Relaxed structures: P-31c Ti6O(10-11) on Fm-3m Cu(110)

1 cell of Ti6O(10-11) on 6 of Cu(110), with [1-210] along [1-10]; the film is strained by +2.8% and −1.0% in the plane and −0.5% along its normal. The learned potential PET-MAD placed the film on the substrate, for up to three pairs of terminations. DFT then relaxed up to 6 Å on each side of the interface, with the rest of the substrate held and the rest of the film rigid, and the same atoms of each slab alone.

The interface (60 Cu, 6 O and 36 Ti atoms), relaxed in r2SCAN+rVV10:
102
Lattice="-5.0479 0 0 -2.5239 -10.7081 0 0 0 38.4" pbc="T T F"
Cu -6.306 -8.925 7.483
Cu -3.782 -8.925 7.483
Cu -6.306 -5.356 7.483
Cu -3.782 -5.356 7.483
Cu -3.782 -1.787 7.483
Cu -1.258 -1.787 7.483
Cu -5.044 -7.141 8.618
Cu -2.52 -7.141 8.618
Cu -5.044 -3.571 8.618
Cu -2.52 -3.571 8.618
Cu -5.044 -0.002 8.618
Cu -2.52 -0.002 8.618
Cu -6.305 -8.923 9.915
Cu -3.781 -8.923 9.915
Cu -6.305 -5.354 9.915
Cu -3.781 -5.354 9.915
Cu -3.781 -1.784 9.915
Cu -1.257 -1.784 9.915
Cu -5.046 -7.139 11.15
Cu -2.523 -7.139 11.15
Cu -5.046 -3.57 11.15
Cu -2.523 -3.57 11.15
Cu -5.046 0 11.15
Cu -2.523 0 11.15
Cu -6.31 -8.924 12.389
Cu -3.786 -8.924 12.389
Cu -3.786 -5.354 12.389
Cu -1.262 -5.354 12.389
Cu -3.786 -1.785 12.389
Cu -1.262 -1.785 12.389
Cu -5.052 -10.686 13.632
Cu -5.055 -3.585 13.629
Cu -2.528 -3.585 13.646
Cu -2.522 -10.685 13.685
Cu -2.52 -7.15 13.664
Cu -5.058 -7.147 13.659
Cu -3.787 -8.899 14.894
Cu -3.79 -5.392 14.895
Cu -1.278 -5.385 14.93
Cu -3.794 -1.769 14.876
Cu -1.264 -1.773 14.851
Cu -6.321 -8.906 14.981
Cu -5.042 -10.682 16.096
Cu -5.052 -3.591 16.079
Cu -2.522 -3.603 16.131
Cu -5.112 -7.131 16.2
Cu -2.527 -7.144 16.242
Cu -7.539 -10.648 16.282
Cu -3.857 -8.885 17.329
Cu -3.863 -5.336 17.345
Cu -3.69 -1.852 17.295
Cu -1.206 -1.829 17.262
Cu -1.314 -5.219 17.542
Cu -6.445 -9.038 18.09
Cu -2.464 -0.187 18.491
Cu -4.938 -3.406 18.567
Cu -4.994 -7.095 18.71
Cu -2.572 -6.943 18.779
Cu -4.901 -0.814 19.112
Cu -3.057 -4.551 19.422
Ti -3.662 -9.307 19.74
Ti -1.804 -2.321 19.795
Ti -5.841 -5.177 20.266
Ti -6.453 -7.957 20.758
Ti -5.901 -10.637 20.936
Ti -4.297 -2.947 21.16
Ti -3.345 -5.855 21.523
O -2.591 -1.745 21.59
Ti -4.233 -8.599 22.133
Ti -0.884 -0.594 22.087
Ti -1.745 -3.516 22.407
O -2.507 -7.481 22.466
Ti -5.944 -6.221 22.914
Ti -6.761 -9.242 23.237
Ti -3.405 -1.262 23.464
Ti -4.161 -4.248 23.814
Ti -3.346 -6.913 24.267
Ti -4.16 -9.992 24.533
Ti -0.808 -1.976 24.867
Ti -1.609 -4.893 25.177
Ti -5.833 -7.629 25.57
O -5.003 -3.726 25.69
Ti -6.662 -10.554 25.824
Ti -3.35 -2.588 26.181
O -4.999 -9.407 26.342
Ti -4.152 -5.489 26.493
Ti -3.35 -8.251 26.864
Ti -1.637 -0.456 27.144
Ti -0.898 -3.254 27.491
Ti -1.614 -6.187 27.845
Ti -5.852 -8.953 28.169
Ti -4.175 -1.245 28.433
Ti -3.375 -4.024 28.92
Ti -4.152 -6.841 29.13
Ti -3.224 -9.658 29.492
O -2.497 -5.775 29.734
Ti -1.636 -1.741 29.722
Ti -5.973 -4.488 30.022
Ti -6.629 -7.452 30.332
O -4.995 -0.733 30.333
Ti -5.836 -10.34 30.565
Ti -4.037 -2.355 30.979

The strained slab of P-31c Ti6O(10-11) alone (6 O and 36 Ti atoms), relaxed in r2SCAN+rVV10:
42
Lattice="-5.0479 0 0 -2.5239 -10.7081 0 0 0 25.6" pbc="T T F"
Ti -3.482 -9.979 7.21
Ti -1.506 -2.187 7.445
Ti -5.919 -5.002 7.797
Ti -6.609 -8.091 8.062
Ti -3.34 -0.075 8.317
Ti -4.215 -3.007 8.666
Ti -3.324 -5.724 8.962
O -2.542 -1.822 9.13
Ti -4.22 -8.613 9.339
Ti -0.877 -0.626 9.652
O -2.546 -7.5 9.768
Ti -1.693 -3.55 9.934
Ti -5.934 -6.309 10.247
Ti -6.716 -9.26 10.579
Ti -3.385 -1.291 10.942
Ti -4.192 -4.308 11.253
Ti -3.356 -6.982 11.622
Ti -4.166 -9.975 11.955
Ti -0.818 -2.007 12.332
Ti -1.627 -4.938 12.591
Ti -5.851 -7.674 12.985
O -5.02 -3.771 13.104
Ti -6.679 -10.599 13.238
Ti -3.368 -2.633 13.595
O -5.017 -9.452 13.756
Ti -4.17 -5.534 13.908
Ti -3.368 -8.296 14.279
Ti -1.655 -0.5 14.558
Ti -0.915 -3.299 14.906
Ti -1.631 -6.232 15.259
Ti -5.869 -8.998 15.583
Ti -4.192 -1.29 15.848
Ti -3.393 -4.069 16.334
Ti -4.17 -6.886 16.544
Ti -3.242 -9.703 16.906
O -2.514 -5.82 17.148
Ti -1.654 -1.786 17.137
Ti -5.99 -4.533 17.436
Ti -6.647 -7.497 17.747
O -5.012 -0.778 17.747
Ti -5.853 -10.385 17.98
Ti -4.054 -2.4 18.394

The interface (60 Cu, 6 O and 36 Ti atoms), relaxed in r2SCAN+rVV10:
102
Lattice="-5.0479 0 0 -2.5239 -10.7081 0 0 0 38.4" pbc="T T F"
Cu -6.306 -8.925 7.468
Cu -3.782 -8.925 7.468
Cu -6.306 -5.356 7.468
Cu -3.782 -5.356 7.468
Cu -3.782 -1.787 7.468
Cu -1.258 -1.787 7.468
Cu -5.044 -7.141 8.603
Cu -2.52 -7.141 8.603
Cu -5.044 -3.571 8.603
Cu -2.52 -3.571 8.603
Cu -5.044 -0.002 8.603
Cu -2.52 -0.002 8.603
Cu -6.305 -8.923 9.901
Cu -3.781 -8.923 9.901
Cu -6.305 -5.354 9.901
Cu -3.781 -5.354 9.901
Cu -3.781 -1.784 9.901
Cu -1.257 -1.784 9.901
Cu -5.046 -7.139 11.136
Cu -2.523 -7.139 11.136
Cu -5.046 -3.57 11.136
Cu -2.523 -3.57 11.136
Cu -5.046 0 11.136
Cu -2.523 0 11.136
Cu -6.31 -8.924 12.374
Cu -3.786 -8.924 12.374
Cu -3.786 -5.354 12.374
Cu -1.262 -5.354 12.374
Cu -3.786 -1.785 12.374
Cu -1.262 -1.785 12.374
Cu -5.052 -7.145 13.641
Cu -2.531 -7.139 13.608
Cu -5.05 -3.56 13.646
Cu -2.539 -3.562 13.63
Cu -0.003 -0.004 13.628
Cu -2.53 -0.004 13.652
Cu -6.324 -8.934 14.881
Cu -3.801 -8.934 14.901
Cu -3.816 -5.349 14.902
Cu -1.274 -5.345 14.866
Cu -3.796 -1.77 14.927
Cu -1.268 -1.784 14.881
Cu -2.59 -7.141 16.046
Cu -2.535 -10.702 16.14
Cu -2.549 -3.567 16.11
Cu -5.032 -10.68 16.195
Cu -5.1 -7.151 16.157
Cu -5.027 -3.583 16.193
Cu -1.322 -5.403 17.303
Cu -1.186 -1.853 17.32
Cu -6.417 -8.957 17.384
Cu -3.951 -8.876 17.489
Cu -3.881 -5.345 17.501
Cu -3.702 -1.647 17.504
Cu -2.533 -7.171 18.432
Cu -2.453 -3.657 18.523
Cu -2.933 -10.666 18.6
Cu -5.144 -7.149 18.814
Cu -5.494 -4.734 19.435
Ti -5.715 -10.219 19.534
Cu -1.946 -1.62 19.544
Ti -4.287 -2.488 19.86
Ti -3.132 -5.475 20.252
Ti -3.636 -8.404 20.422
Ti -0.508 -0.257 21.13
O -2.26 -7.137 21.197
Ti -1.543 -3.324 21.356
Ti -5.633 -6.056 21.61
Ti -6.289 -8.844 21.81
O -4.869 -2.124 21.781
Ti -3.142 -0.957 22.215
Ti -4.03 -3.895 22.482
Ti -3.184 -6.613 22.904
Ti -3.926 -9.56 23.276
Ti -0.622 -1.62 23.613
Ti -1.43 -4.628 23.914
Ti -5.68 -7.342 24.317
Ti -6.464 -10.264 24.493
Ti -3.134 -2.31 24.936
O -4.822 -9.104 25.077
Ti -3.952 -5.22 25.202
Ti -3.163 -7.94 25.601
O -2.296 -4.069 25.738
Ti -1.456 -0.165 25.852
Ti -5.692 -2.933 26.211
Ti -1.438 -5.831 26.537
Ti -5.684 -8.604 26.894
Ti -3.965 -0.84 27.21
Ti -3.218 -3.607 27.561
Ti -3.954 -6.565 27.886
Ti -3.141 -9.35 28.24
Ti -1.419 -1.562 28.487
Ti -5.687 -4.373 28.963
O -4.825 -0.37 29.029
Ti -6.491 -7.176 29.165
Ti -5.664 -9.92 29.514
O -4.831 -6.146 29.777
Ti -4.011 -2.117 29.803
Ti -3.243 -4.875 30.052
Ti -3.905 -7.825 30.372
Ti -0.804 -0.042 30.722
Ti -1.408 -2.775 30.997

The strained slab of P-31c Ti6O(10-11) alone (6 O and 36 Ti atoms), relaxed in r2SCAN+rVV10:
42
Lattice="-5.0479 0 0 -2.5239 -10.7081 0 0 0 25.6" pbc="T T F"
Ti -5.811 -10.327 7.204
Ti -3.843 -2.428 7.463
Ti -3.255 -5.371 7.826
Ti -3.918 -8.409 8.123
O -2.343 -7.055 8.39
Ti -0.626 -0.371 8.356
Ti -1.495 -3.313 8.677
Ti -5.715 -6.005 8.987
Ti -6.544 -8.809 9.239
O -4.885 -2.127 9.16
Ti -3.226 -0.88 9.658
Ti -3.999 -3.848 9.941
Ti -3.281 -6.67 10.265
Ti -3.925 -9.608 10.657
Ti -0.678 -1.639 10.983
Ti -1.479 -4.636 11.299
Ti -5.721 -7.38 11.681
Ti -6.497 -10.306 11.984
Ti -3.168 -2.345 12.357
O -4.849 -9.126 12.465
Ti -3.981 -5.249 12.6
Ti -3.192 -7.97 12.999
O -2.325 -4.099 13.136
Ti -1.485 -0.195 13.25
Ti -5.721 -2.963 13.609
Ti -1.466 -5.86 13.935
Ti -5.712 -8.633 14.292
Ti -3.994 -0.87 14.608
Ti -3.246 -3.637 14.959
Ti -3.982 -6.594 15.284
Ti -3.169 -9.379 15.638
Ti -1.447 -1.592 15.885
Ti -5.715 -4.402 16.361
O -4.854 -0.399 16.427
Ti -6.52 -7.206 16.563
Ti -5.692 -9.95 16.912
O -4.859 -6.176 17.175
Ti -4.04 -2.147 17.201
Ti -3.272 -4.904 17.45
Ti -3.934 -7.855 17.77
Ti -0.833 -0.072 18.119
Ti -1.437 -2.805 18.395

The interface (60 Cu, 6 O and 36 Ti atoms), relaxed in r2SCAN+rVV10:
102
Lattice="-5.0479 0 0 -2.5239 -10.7081 0 0 0 38.4" pbc="T T F"
Cu -6.306 -8.925 7.449
Cu -3.782 -8.925 7.449
Cu -6.306 -5.356 7.449
Cu -3.782 -5.356 7.449
Cu -3.782 -1.787 7.449
Cu -1.258 -1.787 7.449
Cu -5.044 -7.141 8.584
Cu -2.52 -7.141 8.584
Cu -5.044 -3.571 8.584
Cu -2.52 -3.571 8.584
Cu -5.044 -0.002 8.584
Cu -2.52 -0.002 8.584
Cu -6.305 -8.923 9.881
Cu -3.781 -8.923 9.881
Cu -6.305 -5.354 9.881
Cu -3.781 -5.354 9.881
Cu -3.781 -1.784 9.881
Cu -1.257 -1.784 9.881
Cu -5.046 -7.139 11.116
Cu -2.523 -7.139 11.116
Cu -5.046 -3.57 11.116
Cu -2.523 -3.57 11.116
Cu -5.046 0 11.116
Cu -2.523 0 11.116
Cu -6.31 -8.924 12.355
Cu -3.786 -8.924 12.355
Cu -3.786 -5.354 12.355
Cu -1.262 -5.354 12.355
Cu -3.786 -1.785 12.355
Cu -1.262 -1.785 12.355
Cu -5.045 -7.126 13.609
Cu -2.527 -7.123 13.609
Cu -5.045 -3.568 13.624
Cu -2.525 -3.573 13.624
Cu -5.044 -0.029 13.621
Cu -2.523 -0.023 13.604
Cu -6.319 -8.943 14.835
Cu -3.777 -8.946 14.839
Cu -3.795 -5.317 14.934
Cu -1.26 -5.318 14.863
Cu -3.771 -1.828 14.896
Cu -1.254 -1.821 14.893
Cu -5.046 -7.141 16.062
Cu -2.531 -7.1 16.071
Cu -5.013 -0.105 16.137
Cu -2.506 -0.04 16.076
Cu -2.527 -3.57 16.187
Cu -5.035 -3.531 16.203
Cu -6.309 -8.991 17.277
Cu -3.646 -9.027 17.255
Cu -6.273 -5.339 17.346
Cu -1.304 -1.753 17.46
Cu -3.748 -1.74 17.535
Cu -3.824 -5.33 17.626
Cu -4.874 -7.434 18.397
Cu -2.437 -7.184 18.48
Cu -5.009 -10.478 18.558
Cu -2.455 -3.644 18.699
Cu -5.077 -3.36 18.761
Cu -0.105 -0.101 18.854
Ti -5.847 -5.756 19.873
Ti -6.503 -8.857 20.111
Ti -3.3 -1.164 20.323
O -4.936 -7.639 20.574
Ti -3.237 -6.585 20.938
Ti -3.952 -3.937 20.854
Ti -4.024 -9.495 20.985
O -2.372 -2.675 21.271
Ti -0.71 -1.506 21.533
Ti -1.532 -4.392 22.003
Ti -5.758 -7.17 22.359
Ti -6.436 -10.206 22.603
Ti -3.284 -2.166 22.999
Ti -3.938 -5.227 23.335
Ti -3.158 -7.959 23.647
Ti -1.422 -0.199 23.92
O -2.307 -9.714 24.419
Ti -5.695 -2.936 24.366
Ti -1.45 -5.839 24.661
Ti -5.702 -8.559 24.989
O -4.832 -4.672 25.136
Ti -3.993 -0.768 25.25
Ti -3.179 -3.503 25.646
Ti -3.972 -6.432 25.899
Ti -3.176 -9.216 26.267
Ti -1.453 -1.454 26.635
Ti -5.677 -4.189 26.984
Ti -6.497 -7.143 27.281
Ti -5.679 -9.924 27.654
Ti -3.949 -2.133 27.977
Ti -3.128 -4.914 28.291
O -2.307 -0.962 28.48
Ti -3.957 -7.803 28.551
Ti -3.155 -10.539 28.889
O -2.304 -6.651 29.095
Ti -1.505 -2.738 29.266
Ti -5.661 -5.503 29.559
Ti -6.524 -8.406 29.873
Ti -3.32 -0.449 30.184
Ti -3.949 -3.463 30.435
Ti -3.316 -6.295 30.785
Ti -3.885 -9.164 31.027

The strained slab of P-31c Ti6O(10-11) alone (6 O and 36 Ti atoms), relaxed in r2SCAN+rVV10:
42
Lattice="-5.0479 0 0 -2.5239 -10.7081 0 0 0 25.6" pbc="T T F"
Ti -5.833 -6.068 7.244
Ti -6.508 -8.85 7.607
O -4.848 -7.764 7.789
Ti -3.22 -1.018 7.843
Ti -3.866 -4.058 8.128
Ti -3.153 -6.753 8.424
O -2.311 -2.701 8.426
Ti -4.116 -9.526 8.707
Ti -0.642 -1.599 8.973
Ti -1.444 -4.443 9.286
Ti -5.684 -7.255 9.717
Ti -6.518 -10.233 9.996
Ti -3.256 -2.308 10.303
Ti -3.885 -5.205 10.695
Ti -3.163 -8.025 11.04
Ti -1.444 -0.266 11.301
Ti -5.696 -3.006 11.72
O -2.316 -9.786 11.835
Ti -1.43 -5.907 11.99
Ti -5.7 -8.637 12.379
O -4.835 -4.745 12.505
Ti -3.995 -0.841 12.62
Ti -3.181 -3.576 13.015
Ti -3.975 -6.504 13.269
Ti -3.179 -9.289 13.637
Ti -1.455 -1.526 14.005
Ti -5.68 -4.261 14.354
Ti -6.5 -7.215 14.65
Ti -5.682 -9.996 15.023
Ti -3.951 -2.205 15.346
Ti -3.13 -4.986 15.661
O -2.309 -1.035 15.85
Ti -3.96 -7.876 15.92
Ti -3.158 -10.611 16.259
O -2.307 -6.724 16.464
Ti -1.507 -2.81 16.635
Ti -5.663 -5.575 16.929
Ti -6.527 -8.479 17.242
Ti -3.323 -0.521 17.553
Ti -3.951 -3.536 17.804
Ti -3.319 -6.367 18.155
Ti -3.888 -9.236 18.397
